Relaxed structures: Zn0.25Mg0.75S/ZnS0.375Se0.625 on Zn0.6875Cd0.3125S(001)

Each layer is strained to the substrate's lattice, and an alloy is one quasirandom cell.

Bulk ZnS0.375Se0.625, strained in its (001) plane (ZnS0.375Se0.625), relaxed in r2SCAN+rVV10:
{"group": "Pm", "cell": {"a": 7.814, "b": 7.814, "c": 11.124, "beta": 90.0}, "sites": [["S", "1a", 0.003, 0, 0.434], ["S", "1a", 0.4972, 0, 0.434], ["S", "1a", 0.4974, 0, 0.9413], ["S", "1b", 0.4965, 0.5, 0.434], ["S", "2c", 0.2528, 0.2473, 0.1913], ["Se", "1a", 0.0022, 0, 0.9404], ["Se", "1b", 0.002, 0.5, 0.9408], ["Se", "1b", 0.0029, 0.5, 0.4344], ["Se", "1b", 0.498, 0.5, 0.9412], ["Se", "2c", 0.2528, 0.2474, 0.6841], ["Se", "2c", 0.747, 0.2471, 0.6845], ["Se", "2c", 0.7478, 0.2474, 0.1902], ["Zn", "1a", 0.2504, 0, 0.3124], ["Zn", "1a", 0.2587, 0, 0.8159], ["Zn", "1a", 0.7409, 0, 0.8189], ["Zn", "1a", 0.75, 0, 0.3217], ["Zn", "1b", 0.2503, 0.5, 0.81], ["Zn", "1b", 0.2579, 0.5, 0.3062], ["Zn", "1b", 0.7414, 0.5, 0.3158], ["Zn", "1b", 0.7496, 0.5, 0.8122], ["Zn", "2c", 0.0005, 0.2413, 0.5574], ["Zn", "2c", 0.0087, 0.2496, 0.0705], ["Zn", "2c", 0.492, 0.2416, 0.0649], ["Zn", "2c", 0.4992, 0.2498, 0.5508]]}

A superlattice of the two layers (17 Mg, 35 S, 13 Se and 31 Zn atoms), relaxed in r2SCAN:
96
Lattice="7.8135 0 0 0 7.8135 0 0 0 33.6443" pbc="T T T"
Zn 0.046 0.049 0.724
Mg 3.87 0 0.664
Mg 0.032 3.846 0.734
Mg 3.866 3.912 0.668
S 5.901 0.007 2.021
S 5.839 3.909 2.073
S 1.918 0.009 2.16
S 1.966 3.905 2.204
Zn 1.953 1.949 3.519
Mg 5.858 1.946 3.48
Zn 1.946 5.87 3.514
Mg 5.873 5.876 3.486
S 3.861 1.949 4.88
S 0.042 1.956 4.876
S 0.054 5.863 4.898
S 3.857 5.867 4.886
Mg 0.035 0.015 6.334
Mg 3.874 0.01 6.34
Mg 0.031 3.896 6.338
Mg 3.873 3.9 6.343
S 5.864 7.81 7.738
S 1.951 0.052 7.829
S 1.944 3.859 7.845
S 5.866 3.909 7.757
Zn 1.948 1.946 9.222
Mg 5.875 1.94 9.197
Mg 1.945 5.874 9.23
Mg 5.873 5.872 9.208
S 0.057 1.9 10.631
S 3.86 1.956 10.581
S 3.91 5.858 10.636
S 0.002 5.907 10.684
Mg 3.883 0.012 12.046
Zn 0.028 0.006 12.05
Mg 0.022 3.893 12.058
Mg 3.884 3.894 12.055
S 5.915 0.012 13.397
S 1.899 0.001 13.485
S 1.952 3.906 13.536
S 5.86 3.896 13.455
Zn 1.934 1.944 14.835
Zn 1.942 5.87 14.839
Mg 5.882 1.94 14.874
Mg 5.878 5.874 14.854
S 3.83 1.938 16.205
S 0.077 5.863 16.245
S 3.835 5.873 16.212
S 0.081 1.95 16.252
Zn 3.809 0.004 17.536
Zn 3.811 3.9 17.506
Zn 0.099 3.909 17.554
Zn 0.099 7.81 17.56
Se 5.851 0.009 18.891
Se 5.846 3.896 18.881
S 1.965 0.008 18.965
S 1.972 3.897 18.952
Zn 1.959 1.955 20.299
Zn 2.008 5.856 20.253
Zn 5.802 5.857 20.316
Zn 5.857 1.955 20.358
S 0.012 1.954 21.647
S 3.895 1.953 21.649
Se 0.012 5.858 21.674
S 3.892 5.859 21.656
Zn 3.904 0.002 22.97
Zn 0.001 0.073 23.044
Zn 0.001 3.832 23.044
Zn 3.904 3.904 22.97
Se 1.976 0.023 24.463
Se 5.836 0.021 24.47
Se 1.976 3.882 24.461
Se 5.836 3.884 24.468
Zn 1.956 5.858 25.874
Zn 5.856 5.858 25.902
Zn 2.021 1.954 25.951
Zn 5.785 1.954 25.968
Se 0.01 1.956 27.336
Se 0.015 5.857 27.342
S 3.89 1.96 27.352
Se 3.891 5.852 27.352
Zn 3.849 0.065 28.727
Zn 0.058 0.004 28.792
Zn 3.851 3.84 28.757
Zn 0.059 3.903 28.801
S 1.973 0.023 30.131
Se 5.842 0.024 30.147
S 1.965 3.882 30.155
Se 5.853 3.883 30.173
Zn 2.009 5.871 31.424
Zn 1.947 1.94 31.507
Zn 5.802 5.873 31.572
Zn 5.869 1.94 31.65
S 0.044 1.9 32.916
S 3.864 1.956 32.873
Se 0.045 5.906 32.899
S 3.86 5.862 32.859
